Relaxed structures: P42/mnm GeO2(110) on Ibam Ba2ZnBi2(110)

3 cells of GeO2(110) on 1 of Ba2ZnBi2(110), with [1-1-1] along [001]; the film is strained by +4.6% and +2.0% in the plane and −0.6% along its normal. The learned potential PET-MAD placed the film on the substrate, for up to three pairs of terminations. DFT then relaxed up to 6 Å on each side of the interface, with the rest of the substrate held and the rest of the film rigid, and the same atoms of each slab alone.

The interface (16 Ba, 16 Bi, 36 Ge, 72 O and 8 Zn atoms), relaxed in r2SCAN+rVV10:
148
Lattice="7.094 0 0 -3.547 8.0675 0 0 0 57.6" pbc="T T F"
Ba 3.542 1.131 6.67
Bi -0.003 1.103 7.133
Ba -0.001 4.511 8.292
Bi 3.542 3.931 8.588
Zn 1.706 1.845 9.286
Zn 5.381 1.844 9.284
Bi -0.003 7.771 9.875
Ba 3.545 7.163 10.221
Bi -0.003 2.594 11.385
Ba 3.547 2.62 12.049
Ba 0 5.844 12.984
Bi 3.547 5.857 13.676
Ba 0 1.25 14.747
Bi 3.547 0.684 15.146
Zn -1.774 6.613 15.773
Zn 1.774 6.613 15.773
Bi 0 4.474 16.4
Ba 3.547 3.907 16.799
Bi 3.547 7.368 17.87
Ba 0 7.381 18.562
Ba 0 2.538 19.497
Bi 3.547 2.55 20.189
Ba 3.547 6.011 21.26
Bi 0 5.445 21.658
Zn 1.774 3.306 22.286
Zn 5.321 3.306 22.286
Bi 0 1.168 22.913
Ba 3.547 0.601 23.311
Bi 3.547 4.062 24.382
Ba 0 4.075 25.075
Ba 3.547 7.299 26.009
Bi -0.013 7.3 26.713
Ba 3.564 2.702 27.732
Bi 0.028 2.124 28.136
Zn -1.765 7.882 28.795
Zn 1.709 7.884 28.798
Bi 3.518 5.835 29.379
Ba -0.085 5.225 30.536
Bi 3.605 0.963 30.837
Ba -0.066 0.704 31.31
O 0.232 2.555 33.047
O -0.878 5.241 32.985
O -1.979 8.002 33.101
Ge 4.333 1.125 33.945
O 6.134 0.253 34.002
O 4.867 3.137 34.047
O 1.626 4.783 34.018
Ge -0.463 3.853 34.141
O 3.804 5.771 34.13
O 2.655 2.161 34.199
Ge -1.453 6.584 34.161
O 0.365 7.293 34.185
Ge 0.981 1.281 34.278
Ge 3.249 3.945 34.373
Ge 2.089 6.573 34.384
O 0.227 2.564 35.443
O -0.912 5.209 35.411
O -2.07 7.944 35.463
O 4.421 1.204 36.066
O 3.241 3.936 36.173
O 2.086 6.572 36.178
O -0.269 0.697 37.337
O 2.01 1.74 37.316
Ge 3.836 2.525 37.318
Ge 0.269 2.558 37.334
O -1.46 3.382 37.338
O 0.829 4.418 37.33
Ge -0.898 5.243 37.321
O -2.623 6.075 37.346
O -0.344 7.099 37.331
Ge -2.077 7.937 37.331
Ge 1.452 7.963 37.322
Ge 2.659 5.25 37.417
O 4.42 1.212 38.526
O 3.237 3.901 38.526
O 2.055 6.59 38.526
O 0.283 2.558 39.233
O -0.9 5.247 39.233
O -2.082 7.936 39.233
O 6.144 0.389 40.425
Ge 0.872 1.211 40.425
Ge 4.42 1.211 40.426
O 2.697 2.037 40.427
O 4.962 3.078 40.425
Ge -0.311 3.901 40.425
Ge 3.238 3.9 40.426
O 1.514 4.726 40.427
O 3.78 5.767 40.425
Ge -1.493 6.59 40.425
Ge 2.056 6.589 40.426
O 0.332 7.416 40.427
O 0.281 2.556 41.618
O -0.901 5.245 41.618
O -2.083 7.935 41.618
O 4.421 1.213 42.325
O 3.239 3.902 42.325
O 2.056 6.591 42.325
O -0.259 0.693 43.518
O 2.006 1.733 43.516
Ge 0.282 2.555 43.517
Ge 3.828 2.556 43.517
O -1.442 3.382 43.518
O 0.824 4.422 43.516
Ge -0.9 5.244 43.517
Ge 2.645 5.245 43.517
O -2.624 6.071 43.518
O -0.358 7.111 43.516
Ge -2.083 7.933 43.517
Ge 1.463 7.934 43.517
O 4.42 1.212 44.709
O 3.237 3.901 44.709
O 2.055 6.59 44.709
O 0.283 2.558 45.416
O -0.9 5.247 45.416
O -2.082 7.936 45.416
O 6.163 0.391 46.602
Ge 0.87 1.21 46.561
O 2.676 2.033 46.603
O 4.981 3.08 46.602
Ge -0.312 3.899 46.561
O 1.493 4.722 46.603
O 3.799 5.769 46.602
Ge -1.494 6.588 46.561
O 0.311 7.411 46.603
Ge 4.418 1.21 46.652
Ge 3.236 3.899 46.652
Ge 2.054 6.588 46.652
O 0.28 2.555 47.783
O -0.902 5.244 47.783
O -2.084 7.933 47.783
O 4.419 1.21 48.518
O 3.236 3.899 48.518
O 2.054 6.588 48.518
Ge 0.281 2.554 49.593
Ge -0.901 5.243 49.593
Ge -2.083 7.932 49.593
O -0.203 0.719 49.857
O 1.948 1.703 49.857
Ge 3.827 2.555 49.864
O -1.386 3.408 49.857
O 0.766 4.392 49.857
Ge 2.645 5.244 49.864
O -2.568 6.097 49.857
O -0.416 7.082 49.857
Ge 1.462 7.933 49.864
O 4.417 1.21 50.926
O 3.235 3.9 50.926
O 2.053 6.589 50.926

The strained slab of P42/mnm GeO2(110) alone (36 Ge and 72 O atoms), relaxed in r2SCAN+rVV10:
108
Lattice="7.094 0 0 -3.547 8.0675 0 0 0 32" pbc="T T F"
O 0.266 2.564 7.059
O -0.92 5.252 7.055
O -2.103 7.941 7.056
O 6.071 0.363 8.131
Ge 0.856 1.218 8.113
O 2.738 2.069 8.134
O 4.889 3.053 8.129
Ge -0.327 3.909 8.112
O 1.556 4.757 8.135
O 3.707 5.741 8.13
Ge -1.51 6.596 8.11
O 0.373 7.443 8.133
Ge 4.404 1.214 8.382
Ge 3.222 3.906 8.383
Ge 2.042 6.593 8.384
O 0.265 2.565 9.461
O -0.918 5.255 9.463
O -2.099 7.939 9.461
O 4.399 1.215 10.189
O 3.221 3.905 10.191
O 2.041 6.596 10.192
Ge 0.268 2.561 11.318
Ge -0.917 5.251 11.319
Ge -2.101 7.941 11.318
O -0.298 0.694 11.37
O 2.013 1.74 11.372
Ge 3.814 2.561 11.41
O -1.475 3.382 11.365
O 0.827 4.43 11.368
Ge 2.631 5.25 11.411
O -2.659 6.073 11.368
O -0.358 7.121 11.364
Ge 1.446 7.939 11.41
O 4.403 1.216 12.556
O 3.221 3.905 12.556
O 2.039 6.595 12.556
O 0.267 2.562 13.262
O -0.916 5.251 13.262
O -2.098 7.94 13.262
O 6.128 0.393 14.454
Ge 0.856 1.216 14.455
Ge 4.404 1.215 14.455
O 2.68 2.042 14.456
O 4.946 3.082 14.454
Ge -0.327 3.905 14.455
Ge 3.222 3.904 14.455
O 1.498 4.731 14.456
O 3.764 5.771 14.454
Ge -1.509 6.594 14.455
Ge 2.039 6.593 14.455
O 0.316 7.42 14.456
O 0.265 2.561 15.647
O -0.917 5.25 15.647
O -2.1 7.939 15.647
O 4.405 1.217 16.354
O 3.222 3.907 16.354
O 2.04 6.596 16.354
O -0.275 0.697 17.548
O 1.99 1.738 17.545
Ge 0.266 2.56 17.546
Ge 3.811 2.56 17.546
O -1.458 3.386 17.548
O 0.808 4.427 17.545
Ge -0.916 5.249 17.546
Ge 2.629 5.25 17.546
O -2.64 6.076 17.548
O -0.375 7.116 17.545
Ge -2.099 7.938 17.546
Ge 1.447 7.939 17.546
O 4.403 1.216 18.739
O 3.221 3.905 18.739
O 2.039 6.595 18.739
O 0.267 2.562 19.445
O -0.916 5.251 19.445
O -2.098 7.94 19.445
O 6.147 0.395 20.631
Ge 0.854 1.215 20.59
O 2.66 2.037 20.632
O 4.965 3.084 20.631
Ge -0.328 3.904 20.59
O 1.477 4.726 20.632
O 3.782 5.774 20.631
Ge -1.51 6.593 20.59
O 0.295 7.416 20.632
Ge 4.402 1.214 20.681
Ge 3.22 3.904 20.681
Ge 2.038 6.593 20.681
O 0.264 2.559 21.813
O -0.918 5.249 21.813
O -2.101 7.938 21.813
O 4.403 1.215 22.547
O 3.22 3.904 22.547
O 2.038 6.593 22.547
Ge 0.265 2.558 23.622
Ge -0.917 5.248 23.622
Ge -2.1 7.937 23.622
O -0.219 0.723 23.886
O 1.932 1.708 23.886
Ge 3.811 2.559 23.893
O -1.402 3.413 23.886
O 0.75 4.397 23.886
Ge 2.628 5.248 23.893
O -2.584 6.102 23.886
O -0.432 7.086 23.886
Ge 1.446 7.938 23.893
O 4.401 1.215 24.955
O 3.219 3.904 24.955
O 2.037 6.593 24.955
